Relaxed structures from a DFT study of Fe on Hf's site in HfZrO4 (Pc)

They can include metastable forms and reference structures, such as a clean host or a free molecule. Learned potentials proposed many of the starting structures, and made any amorphous part.

A periodic cell (FeHf23O96Zr24, charge -1, net moment 5 μB), relaxed in HSE06:
144
Lattice="-5.2703 -10.0914 5.0721 -5.2277 5.0457 -10.1443 5.2845 -5.0457 -10.1443" pbc="T T T"
Zr -0.103 -1.171 -17.732
O -1.361 -4.858 -16.474
O -1.37 0.185 -16.471
O -0.672 -2.186 -15.931
Hf -2.409 -6.214 -15.219
Hf 0.213 -3.876 -15.204
Hf -2.409 -1.178 -15.199
O -3.784 -5.225 -13.973
O -1.164 -4.866 -13.937
O -3.784 -0.165 -13.945
O -1.158 0.185 -13.946
O -4.524 -7.906 -13.401
O -1.89 -7.228 -13.435
O 0.737 -2.865 -13.409
O -4.514 -2.847 -13.436
O -1.895 -2.178 -13.397
Zr -5.382 -6.21 -12.668
Zr 2.497 -3.865 -12.666
Zr -0.131 -1.184 -12.673
Zr -2.747 1.191 -12.67
Zr -2.752 -8.864 -12.633
Zr -0.16 -6.232 -12.635
Zr -2.753 -3.897 -12.631
O -4.119 -5.117 -11.495
O -4.011 -10.244 -11.385
O -1.387 -9.913 -11.397
O 1.244 -5.234 -11.399
O -1.404 -4.889 -11.37
O 3.876 -4.86 -11.397
O -4.012 -0.171 -11.401
O -1.381 0.188 -11.399
O -0.697 -7.255 -10.862
O -5.96 -7.226 -10.859
O 1.928 -2.861 -10.865
O -3.328 -2.828 -10.862
O -5.954 -2.192 -10.874
O -0.693 -2.193 -10.864
O -3.316 2.198 -10.858
O -3.314 -7.835 -10.841
Hf -2.43 -11.265 -10.132
Hf -5.037 -8.878 -10.125
Hf 0.197 -8.913 -10.137
Hf 2.832 -6.22 -10.136
Hf -5.051 -3.887 -10.15
Hf 0.168 -3.896 -10.139
Hf -2.424 -1.175 -10.136
Hf -5.054 1.181 -10.137
Fe -2.347 -6.325 -10.043
O -3.798 -10.271 -8.867
O -1.171 -9.919 -8.872
O -3.786 -5.264 -8.94
O 1.456 -5.228 -8.875
O -6.437 -4.864 -8.878
O 4.085 -4.867 -8.872
O -3.805 -0.179 -8.872
O -6.426 0.175 -8.875
O -1.177 0.182 -8.869
O -1.163 -4.869 -8.845
O -1.906 -12.275 -8.335
O -4.546 -7.936 -8.298
O 0.73 -7.917 -8.34
O -7.162 -7.219 -8.335
O -1.896 -7.234 -8.306
O 3.359 -7.222 -8.336
O -4.527 -2.888 -8.33
O 0.711 -2.873 -8.332
O -7.159 -2.178 -8.338
O -1.91 -2.184 -8.336
O -4.535 2.184 -8.333
Zr -2.761 -3.912 -7.651
Zr -0.136 -11.276 -7.598
Zr -2.761 -8.908 -7.592
Zr 2.494 -8.907 -7.607
Zr -5.376 -6.22 -7.625
Zr -0.139 -6.229 -7.603
Zr -8.018 -3.862 -7.601
Zr 2.487 -3.863 -7.6
Zr -5.384 -1.196 -7.605
Zr -0.146 -1.193 -7.599
Zr -2.768 1.185 -7.598
O -4.014 -5.235 -6.351
O -4.028 -10.279 -6.323
O 1.237 -10.272 -6.342
O -1.395 -9.915 -6.328
O -9.275 -5.227 -6.322
O 1.23 -5.229 -6.326
O -6.642 -4.855 -6.333
O -1.395 -4.859 -6.322
O -4.028 -0.183 -6.329
O -1.411 0.182 -6.325
O -0.706 -12.283 -5.789
O -3.329 -7.909 -5.774
O 1.928 -7.897 -5.808
O -5.957 -7.227 -5.792
O -0.704 -7.236 -5.787
O -3.33 -2.864 -5.797
O 1.913 -2.853 -5.798
O -8.591 -2.849 -5.8
O -5.958 -2.19 -5.804
O -0.705 -2.184 -5.782
O -3.342 2.199 -5.798
Hf 0.195 -13.958 -5.055
Hf -2.45 -11.274 -5.065
Hf -5.073 -8.911 -5.068
Hf 0.197 -8.915 -5.064
Hf -7.688 -6.207 -5.061
Hf -2.434 -6.222 -5.067
Hf -5.058 -3.865 -5.072
Hf 0.184 -3.873 -5.067
Hf -2.452 -1.186 -5.066
O -3.824 -10.272 -3.798
O -1.194 -9.903 -3.803
O -9.064 -5.209 -3.785
O -3.816 -5.223 -3.812
O -6.437 -4.864 -3.801
O -1.186 -4.868 -3.797
O -3.82 -0.175 -3.801
O -1.192 0.178 -3.798
O -1.937 -12.272 -3.267
O -4.558 -7.911 -3.261
O -7.179 -7.222 -3.262
O -1.927 -7.218 -3.256
O -4.55 -2.864 -3.26
O 0.709 -2.86 -3.263
O -1.92 -2.177 -3.257
Zr -2.79 -8.907 -2.529
Zr -5.413 -6.223 -2.531
Zr -0.144 -6.236 -2.526
Zr -2.785 -3.86 -2.529
Zr -0.152 -1.178 -2.526
O -4.063 -10.271 -1.254
O -1.465 -9.915 -1.254
O -4.041 -5.226 -1.264
O -1.412 -4.855 -1.255
O -3.36 -7.896 -0.719
O -5.984 -7.237 -0.723
O -3.343 -2.857 -0.717
O -0.717 -2.186 -0.721
Hf -2.471 -11.267 0.006
Hf -5.094 -8.915 0.007
Hf -2.452 -6.221 -0.001
O -3.837 -10.267 1.275
O -3.827 -5.23 1.266
O -4.564 -7.914 1.81

A periodic cell (FeHf23O96Zr24, charge -2, net moment 4 μB), relaxed in HSE06:
144
Lattice="-5.2703 -10.0914 5.0721 -5.2277 5.0457 -10.1443 5.2845 -5.0457 -10.1443" pbc="T T T"
Zr -0.122 -1.236 -17.688
O -1.465 -4.973 -16.559
O -1.376 0.222 -16.464
O -0.722 -2.165 -15.978
Hf -2.406 -6.204 -15.212
Hf -2.383 -1.202 -15.22
Fe 0.254 -3.79 -15.101
O -3.821 -5.24 -13.953
O -3.8 -0.179 -13.956
O -1.222 -4.863 -13.945
O -1.164 0.183 -13.948
O -4.527 -7.911 -13.401
O -1.887 -7.234 -13.407
O -4.519 -2.876 -13.411
O -1.909 -2.154 -13.38
O 0.744 -2.878 -13.261
Zr -2.75 -8.906 -12.672
Zr -5.374 -6.223 -12.671
Zr -0.125 -6.182 -12.72
Zr -2.732 -3.882 -12.705
Zr 2.477 -3.878 -12.68
Zr -0.125 -1.199 -12.665
Zr -2.75 1.171 -12.689
O -4.02 -10.243 -11.405
O -1.387 -9.91 -11.403
O -3.997 -5.223 -11.404
O 1.243 -5.241 -11.379
O 3.877 -4.864 -11.4
O -1.369 -4.849 -11.401
O -4.004 -0.19 -11.419
O -1.386 0.192 -11.397
O -3.322 -7.89 -10.857
O -5.938 -7.219 -10.853
O -0.693 -7.231 -10.863
O -3.307 -2.859 -10.85
O -5.94 -2.19 -10.882
O -3.317 2.19 -10.892
O 1.96 -2.882 -10.804
O -0.683 -2.172 -10.825
Hf -5.051 1.171 -10.159
Hf -2.442 -11.281 -10.149
Hf -5.061 -8.914 -10.141
Hf 0.197 -8.908 -10.143
Hf -2.415 -6.216 -10.144
Hf 2.833 -6.221 -10.138
Hf -5.041 -3.854 -10.13
Hf 0.206 -3.869 -10.138
Hf -2.429 -1.171 -10.132
O -3.811 -10.276 -8.877
O -1.177 -9.901 -8.868
O -3.802 -5.225 -8.872
O 1.449 -5.229 -8.868
O -6.425 -4.873 -8.875
O -1.175 -4.864 -8.874
O 4.081 -4.879 -8.864
O -3.816 -0.169 -8.896
O -6.426 0.182 -8.902
O -1.173 0.169 -8.873
O 3.335 -7.235 -8.352
O -7.157 -2.2 -8.366
O -4.529 2.195 -8.393
O -1.911 -12.275 -8.343
O -4.539 -7.919 -8.327
O 0.703 -7.914 -8.339
O -7.162 -7.226 -8.34
O -1.919 -7.218 -8.33
O -4.539 -2.865 -8.318
O 0.713 -2.874 -8.315
O -1.916 -2.172 -8.319
Zr -0.149 -11.278 -7.604
Zr -2.77 -8.914 -7.605
Zr 2.495 -8.924 -7.592
Zr -5.396 -6.23 -7.6
Zr -0.136 -6.229 -7.605
Zr -8.018 -3.851 -7.594
Zr -2.776 -3.853 -7.592
Zr 2.492 -3.869 -7.602
Zr -0.143 -1.181 -7.593
Zr -5.385 -1.137 -7.555
Zr -2.806 1.186 -7.564
O -3.954 -0.241 -6.355
O -4.025 -10.281 -6.324
O 1.183 -10.269 -6.329
O -1.415 -9.912 -6.327
O -9.288 -5.237 -6.33
O -4.026 -5.239 -6.328
O 1.232 -5.23 -6.334
O -6.658 -4.875 -6.329
O -1.396 -4.864 -6.336
O -1.365 0.209 -6.326
O -3.32 2.254 -5.872
O -0.706 -12.283 -5.784
O -3.335 -7.907 -5.789
O 1.902 -7.912 -5.788
O -5.956 -7.24 -5.795
O -0.714 -7.236 -5.799
O -8.597 -2.856 -5.799
O -3.318 -2.887 -5.762
O 1.924 -2.851 -5.788
O -5.961 -2.215 -5.784
O -0.71 -2.183 -5.794
Hf 0.188 -13.976 -5.059
Hf -2.442 -11.276 -5.059
Hf -5.077 -8.925 -5.063
Hf 0.173 -8.919 -5.071
Hf -7.701 -6.232 -5.059
Hf -2.444 -6.22 -5.074
Hf -5.068 -3.872 -5.055
Hf 0.186 -3.866 -5.075
Hf -2.474 -1.142 -5.078
O -3.82 -10.275 -3.798
O -1.202 -9.911 -3.799
O -9.053 -5.207 -3.809
O -3.815 -5.239 -3.799
O -6.439 -4.875 -3.8
O -1.192 -4.871 -3.817
O -1.193 0.179 -3.809
O -3.801 -0.246 -3.742
O -4.544 -7.92 -3.26
O -7.159 -7.234 -3.275
O -1.917 -7.229 -3.274
O 0.71 -2.867 -3.273
O -1.913 -2.19 -3.261
O -1.922 -12.261 -3.242
O -4.561 -2.884 -3.247
Zr -2.777 -8.91 -2.529
Zr -5.41 -6.235 -2.525
Zr -0.146 -6.229 -2.547
Zr -2.787 -3.853 -2.532
Zr -0.161 -1.184 -2.535
O -4.025 -10.278 -1.257
O -1.402 -9.899 -1.256
O -4.038 -5.229 -1.256
O -1.406 -4.868 -1.278
O -3.342 -7.902 -0.727
O -5.952 -7.22 -0.706
O -3.343 -2.865 -0.713
O -0.726 -2.195 -0.739
Hf -2.449 -11.261 0.006
Hf -5.081 -8.916 0.004
Hf -2.444 -6.219 0.006
O -3.828 -10.265 1.269
O -3.832 -5.233 1.27
O -4.568 -7.917 1.812

A periodic cell (FeHf23O96Zr24, charge -1, net moment 5 μB), relaxed in DD-r2SCAN (20.5% exact exchange):
144
Lattice="-5.2573 -10.0683 5.0593 -5.2122 5.0342 -10.1186 5.2723 -5.0342 -10.1186" pbc="T T T"
Zr -0.097 -1.168 -17.689
O -1.346 -4.845 -16.434
O -1.354 0.188 -16.43
O -0.664 -2.179 -15.879
Hf -2.4 -6.199 -15.183
Hf 0.215 -3.871 -15.167
Hf -2.4 -1.174 -15.163
O -3.779 -5.223 -13.94
O -1.166 -4.85 -13.907
O -3.78 -0.175 -13.914
O -1.16 0.191 -13.915
O -4.517 -7.901 -13.359
O -1.89 -7.202 -13.394
O -4.507 -2.855 -13.391
O 0.73 -2.871 -13.366
O -1.895 -2.164 -13.355
Zr -2.74 -8.847 -12.603
Zr -5.361 -6.197 -12.637
Zr -0.156 -6.217 -12.605
Zr -2.741 -3.89 -12.603
Zr 2.494 -3.86 -12.636
Zr -0.126 -1.181 -12.643
Zr -2.736 1.185 -12.64
O -4.088 -5.121 -11.457
O -3.989 -10.228 -11.358
O -1.372 -9.888 -11.368
O 1.252 -5.227 -11.37
O 3.877 -4.847 -11.369
O -3.991 -0.177 -11.373
O -1.367 0.19 -11.371
O -1.387 -4.871 -11.345
O -3.301 -7.823 -10.803
O -5.939 -7.207 -10.819
O -0.693 -7.232 -10.821
O 1.929 -2.86 -10.825
O -3.313 -2.828 -10.823
O -5.932 -2.185 -10.834
O -0.685 -2.184 -10.824
O -3.302 2.187 -10.819
Hf -2.422 -11.238 -10.108
Hf -5.021 -8.862 -10.102
Hf 0.197 -8.893 -10.113
Hf 2.826 -6.204 -10.112
Hf -5.034 -3.884 -10.126
Hf 0.171 -3.89 -10.115
Hf -2.416 -1.172 -10.112
Hf -5.039 1.174 -10.113
Fe -2.347 -6.3 -10.021
O -1.174 -9.889 -8.854
O -3.781 -5.261 -8.919
O 1.446 -5.225 -8.856
O 4.068 -4.85 -8.853
O -6.425 -4.847 -8.86
O -3.8 -0.188 -8.854
O -6.415 0.181 -8.857
O -1.18 0.187 -8.851
O -3.794 -10.256 -8.849
O -1.168 -4.855 -8.833
O -1.907 -12.237 -8.304
O -4.541 -7.93 -8.269
O 0.721 -7.911 -8.309
O -7.15 -7.192 -8.304
O -1.899 -7.207 -8.277
O 3.344 -7.196 -8.306
O -4.522 -2.894 -8.301
O 0.703 -2.88 -8.301
O -7.147 -2.164 -8.308
O -1.911 -2.169 -8.306
O -4.529 2.166 -8.303
Zr -0.132 -11.25 -7.581
Zr -2.75 -8.889 -7.576
Zr 2.49 -8.89 -7.59
Zr -5.359 -6.206 -7.607
Zr -0.138 -6.215 -7.588
Zr -7.994 -3.856 -7.583
Zr -2.751 -3.904 -7.632
Zr 2.484 -3.857 -7.582
Zr -5.367 -1.194 -7.588
Zr -0.142 -1.19 -7.581
Zr -2.757 1.179 -7.581
O -4.007 -10.26 -6.307
O 1.243 -10.254 -6.326
O -1.381 -9.889 -6.312
O -9.241 -5.22 -6.307
O -3.994 -5.228 -6.335
O 1.237 -5.223 -6.311
O -6.615 -4.842 -6.318
O -1.381 -4.845 -6.308
O -4.007 -0.188 -6.314
O -1.397 0.184 -6.31
O -0.699 -12.252 -5.763
O 1.927 -7.885 -5.781
O -5.936 -7.208 -5.765
O -0.698 -7.216 -5.761
O -3.317 -2.862 -5.77
O 1.913 -2.852 -5.771
O -8.564 -2.848 -5.775
O -5.938 -2.183 -5.778
O -0.698 -2.177 -5.755
O -3.328 2.188 -5.771
O -3.315 -7.896 -5.748
Hf -2.442 -11.247 -5.053
Hf -5.058 -8.895 -5.057
Hf 0.197 -8.898 -5.053
Hf -2.427 -6.207 -5.056
Hf -5.045 -3.861 -5.06
Hf 0.185 -3.868 -5.056
Hf -2.444 -1.182 -5.054
Hf 0.195 -13.93 -5.044
Hf -7.667 -6.193 -5.049
O -3.82 -10.258 -3.793
O -1.196 -9.875 -3.796
O -9.047 -5.207 -3.78
O -3.813 -5.221 -3.806
O -1.191 -4.851 -3.793
O -6.428 -4.846 -3.795
O -3.817 -0.185 -3.795
O -1.196 0.184 -3.793
O -1.938 -12.233 -3.249
O -4.553 -7.905 -3.243
O -7.167 -7.196 -3.245
O -1.929 -7.192 -3.239
O -4.546 -2.871 -3.242
O 0.7 -2.867 -3.245
O -1.923 -2.162 -3.239
Zr -2.779 -8.889 -2.525
Zr -5.396 -6.209 -2.526
Zr -0.142 -6.222 -2.521
Zr -2.776 -3.855 -2.525
Zr -0.149 -1.176 -2.522
O -4.041 -10.252 -1.252
O -1.447 -9.889 -1.252
O -4.022 -5.219 -1.261
O -1.399 -4.842 -1.253
O -3.347 -7.884 -0.706
O -5.964 -7.218 -0.709
O -3.332 -2.855 -0.704
O -0.712 -2.179 -0.708
Hf -2.463 -11.239 0.004
Hf -5.08 -8.899 0.005
Hf -2.446 -6.206 -0.002
O -3.834 -10.253 1.267
O -3.825 -5.227 1.259
O -4.559 -7.909 1.814

A periodic cell (FeHf23O96Zr24, charge -2, net moment 4 μB), relaxed in DD-r2SCAN (20.5% exact exchange):
144
Lattice="-5.2573 -10.0683 5.0593 -5.2122 5.0342 -10.1186 5.2723 -5.0342 -10.1186" pbc="T T T"
Zr -0.116 -1.228 -17.645
O -1.443 -4.949 -16.508
O -1.36 0.228 -16.424
O -0.713 -2.154 -15.927
Hf -2.396 -6.185 -15.173
Hf -2.374 -1.195 -15.182
Fe 0.247 -3.79 -15.068
O -3.815 -5.233 -13.92
O -1.222 -4.845 -13.911
O -3.795 -0.185 -13.924
O -1.167 0.191 -13.916
O -4.521 -7.903 -13.356
O -1.889 -7.206 -13.362
O -4.514 -2.879 -13.365
O -1.91 -2.137 -13.337
O 0.733 -2.884 -13.219
Zr -0.122 -6.166 -12.688
Zr -2.722 -3.872 -12.672
Zr 2.473 -3.87 -12.651
Zr -2.74 1.168 -12.658
Zr -2.74 -8.886 -12.64
Zr -5.357 -6.206 -12.638
Zr -0.121 -1.195 -12.635
O -3.998 -10.221 -11.374
O -1.373 -9.884 -11.373
O -3.977 -5.214 -11.375
O 1.251 -5.231 -11.351
O -1.356 -4.834 -11.37
O 3.877 -4.847 -11.372
O -3.983 -0.192 -11.389
O -1.371 0.196 -11.368
O -3.303 2.182 -10.852
O -3.307 -7.875 -10.816
O -5.917 -7.196 -10.811
O -0.686 -7.209 -10.821
O -3.294 -2.855 -10.809
O 1.96 -2.878 -10.764
O -5.919 -2.18 -10.84
O -0.676 -2.161 -10.785
Hf -2.436 -11.254 -10.123
Hf -5.046 -8.895 -10.115
Hf 0.198 -8.89 -10.117
Hf -2.407 -6.198 -10.118
Hf 2.827 -6.203 -10.113
Hf 0.207 -3.861 -10.113
Hf -5.027 -3.847 -10.104
Hf -2.421 -1.164 -10.107
Hf -5.037 1.167 -10.133
O -3.807 -10.259 -8.856
O -3.799 -5.219 -8.852
O -6.415 -4.852 -8.854
O -1.179 -4.844 -8.854
O -3.813 -0.176 -8.876
O -6.417 0.192 -8.881
O -1.178 0.179 -8.853
O -1.18 -9.87 -8.848
O 1.438 -5.224 -8.85
O 4.064 -4.858 -8.845
O -4.523 2.18 -8.363
O -1.913 -12.234 -8.31
O -4.533 -7.911 -8.294
O 0.696 -7.906 -8.305
O -7.149 -7.197 -8.308
O -1.919 -7.19 -8.297
O 3.32 -7.205 -8.32
O -4.533 -2.868 -8.286
O 0.704 -2.878 -8.284
O -7.144 -2.181 -8.333
O -1.918 -2.154 -8.288
Zr -0.145 -11.249 -7.585
Zr -2.76 -8.895 -7.585
Zr 2.493 -8.902 -7.572
Zr -5.38 -6.213 -7.581
Zr -0.133 -6.213 -7.586
Zr 2.488 -3.86 -7.585
Zr -7.994 -3.842 -7.574
Zr -2.765 -3.845 -7.573
Zr -0.141 -1.175 -7.575
Zr -5.369 -1.133 -7.538
Zr -2.797 1.182 -7.544
O -4.004 -10.261 -6.307
O 1.193 -10.248 -6.312
O -1.401 -9.885 -6.31
O -9.253 -5.227 -6.313
O -4.006 -5.23 -6.312
O 1.239 -5.221 -6.318
O -6.631 -4.859 -6.311
O -1.382 -4.849 -6.319
O -3.934 -0.245 -6.339
O -1.352 0.212 -6.31
O -0.7 -12.249 -5.755
O -3.322 -7.893 -5.761
O 1.901 -7.896 -5.759
O -5.936 -7.218 -5.766
O -0.708 -7.214 -5.77
O -8.569 -2.852 -5.77
O 1.923 -2.847 -5.76
O -5.941 -2.205 -5.756
O -0.704 -2.173 -5.766
O -3.309 2.243 -5.843
O -3.305 -2.884 -5.733
Hf -5.063 -8.905 -5.051
Hf 0.174 -8.901 -5.058
Hf -2.437 -6.202 -5.06
Hf 0.186 -3.859 -5.062
Hf -2.466 -1.138 -5.064
Hf 0.188 -13.944 -5.046
Hf -2.436 -11.247 -5.047
Hf -7.681 -6.214 -5.046
Hf -5.055 -3.865 -5.043
O -3.818 -10.258 -3.792
O -1.206 -9.88 -3.792
O -9.038 -5.204 -3.799
O -3.814 -5.234 -3.791
O -6.431 -4.854 -3.793
O -1.196 -4.851 -3.809
O -1.197 0.187 -3.802
O -3.798 -0.248 -3.74
O -7.148 -7.205 -3.256
O -1.92 -7.2 -3.254
O 0.701 -2.87 -3.255
O -1.924 -12.22 -3.223
O -4.54 -7.912 -3.241
O -4.556 -2.887 -3.228
O -1.914 -2.172 -3.241
Zr -2.769 -8.89 -2.523
Zr -5.395 -6.218 -2.519
Zr -0.144 -6.212 -2.54
Zr -2.778 -3.845 -2.526
Zr -0.158 -1.178 -2.529
O -4.006 -10.257 -1.253
O -1.389 -9.871 -1.251
O -4.019 -5.22 -1.252
O -1.394 -4.852 -1.273
O -3.33 -7.886 -0.712
O -5.933 -7.199 -0.69
O -3.33 -2.861 -0.698
O -0.72 -2.185 -0.724
Hf -2.444 -11.232 0.006
Hf -5.068 -8.897 0.004
Hf -2.439 -6.201 0.006
O -3.825 -10.248 1.264
O -3.83 -5.227 1.266
O -4.563 -7.908 1.819

A periodic cell (FeHf23O96Zr24, charge -1, net moment 5 μB), relaxed in r2SCAN:
144
Lattice="-5.2808 -10.1022 5.078 -5.2348 5.0511 -10.1561 5.2962 -5.0511 -10.1561" pbc="T T T"
Zr -0.096 -1.173 -17.757
O -1.355 -4.86 -16.491
O -1.363 0.189 -16.487
O -0.667 -2.189 -15.935
Hf -2.409 -6.22 -15.241
Hf 0.218 -3.884 -15.226
Hf -2.409 -1.179 -15.221
O -3.79 -5.243 -13.99
O -1.166 -4.863 -13.957
O -3.791 -0.178 -13.965
O -1.16 0.193 -13.965
O -4.539 -7.93 -13.409
O -1.902 -7.224 -13.444
O -4.53 -2.867 -13.441
O 0.73 -2.883 -13.416
O -1.907 -2.17 -13.404
Zr -2.749 -8.881 -12.657
Zr -5.383 -6.219 -12.687
Zr -0.153 -6.239 -12.655
Zr -2.751 -3.905 -12.65
Zr 2.507 -3.873 -12.686
Zr -0.125 -1.186 -12.692
Zr -2.747 1.188 -12.689
O -4.108 -5.139 -11.495
O -4.01 -10.263 -11.397
O -1.382 -9.921 -11.408
O 1.256 -5.245 -11.41
O -1.393 -4.887 -11.382
O 3.892 -4.862 -11.408
O -4.011 -0.178 -11.411
O -1.376 0.19 -11.409
O -0.692 -7.261 -10.864
O -5.963 -7.234 -10.857
O 1.938 -2.866 -10.864
O -3.328 -2.835 -10.86
O -5.959 -2.195 -10.872
O -0.688 -2.195 -10.862
O -3.316 2.197 -10.857
O -3.315 -7.85 -10.843
Hf 0.2 -8.924 -10.153
Hf 2.84 -6.226 -10.152
Hf -5.056 -3.896 -10.165
Hf 0.174 -3.904 -10.155
Hf -2.425 -1.176 -10.151
Hf -5.06 1.178 -10.153
Hf -2.431 -11.276 -10.149
Hf -5.044 -8.895 -10.141
Fe -2.363 -6.33 -10.069
O -3.806 -10.294 -8.882
O -1.175 -9.919 -8.886
O -3.797 -5.278 -8.95
O 1.457 -5.245 -8.889
O -6.45 -4.86 -8.892
O -1.164 -4.859 -8.859
O 4.092 -4.864 -8.885
O -3.812 -0.19 -8.886
O -6.439 0.184 -8.889
O -1.18 0.191 -8.883
O -1.919 -12.275 -8.336
O -4.563 -7.957 -8.303
O 0.721 -7.939 -8.342
O -7.184 -7.215 -8.336
O -1.911 -7.226 -8.306
O 3.355 -7.217 -8.337
O -4.545 -2.904 -8.332
O 0.706 -2.889 -8.333
O -7.182 -2.169 -8.339
O -1.924 -2.172 -8.335
O -4.553 2.171 -8.334
Zr -2.761 -3.917 -7.664
Zr -0.132 -11.287 -7.611
Zr -2.762 -8.919 -7.606
Zr 2.502 -8.92 -7.62
Zr -5.381 -6.226 -7.639
Zr -0.137 -6.234 -7.619
Zr -8.028 -3.869 -7.614
Zr 2.496 -3.87 -7.613
Zr -5.389 -1.197 -7.618
Zr -0.141 -1.194 -7.612
Zr -2.768 1.183 -7.612
O -4.014 -5.246 -6.355
O -4.029 -10.295 -6.328
O 1.245 -10.289 -6.346
O -1.391 -9.922 -6.332
O -9.284 -5.238 -6.328
O 1.239 -5.241 -6.331
O -6.647 -4.858 -6.339
O -1.39 -4.86 -6.326
O -4.028 -0.189 -6.334
O -1.406 0.186 -6.329
O -0.702 -12.296 -5.781
O -3.331 -7.919 -5.768
O 1.935 -7.909 -5.801
O -5.963 -7.235 -5.784
O -0.701 -7.244 -5.781
O -8.602 -2.855 -5.794
O -3.332 -2.868 -5.789
O 1.923 -2.859 -5.79
O -5.964 -2.192 -5.797
O -0.701 -2.187 -5.774
O -3.343 2.198 -5.79
Hf 0.197 -13.977 -5.066
Hf -2.451 -11.286 -5.074
Hf -5.079 -8.925 -5.078
Hf 0.199 -8.927 -5.074
Hf -7.699 -6.215 -5.072
Hf -2.436 -6.228 -5.077
Hf -5.065 -3.873 -5.083
Hf 0.186 -3.881 -5.077
Hf -2.453 -1.187 -5.075
O -3.832 -10.294 -3.807
O -1.196 -9.906 -3.81
O -9.082 -5.228 -3.795
O -3.826 -5.241 -3.82
O -6.452 -4.86 -3.809
O -1.191 -4.865 -3.805
O -3.829 -0.188 -3.809
O -1.196 0.187 -3.806
O -1.949 -12.272 -3.261
O -4.576 -7.934 -3.256
O -7.202 -7.218 -3.258
O -1.941 -7.214 -3.252
O -4.569 -2.883 -3.255
O 0.699 -2.878 -3.257
O -1.934 -2.167 -3.252
Zr -2.79 -8.919 -2.537
Zr -5.418 -6.23 -2.538
Zr -0.141 -6.243 -2.533
Zr -2.786 -3.868 -2.537
Zr -0.149 -1.18 -2.534
O -4.062 -10.287 -1.253
O -1.456 -9.922 -1.253
O -4.042 -5.238 -1.262
O -1.409 -4.858 -1.254
O -3.362 -7.907 -0.706
O -5.991 -7.245 -0.709
O -3.346 -2.862 -0.704
O -0.715 -2.189 -0.708
Hf -2.473 -11.278 0.001
Hf -5.102 -8.928 0.002
Hf -2.456 -6.227 -0.004
O -3.847 -10.29 1.272
O -3.838 -5.248 1.264
O -4.584 -7.938 1.821
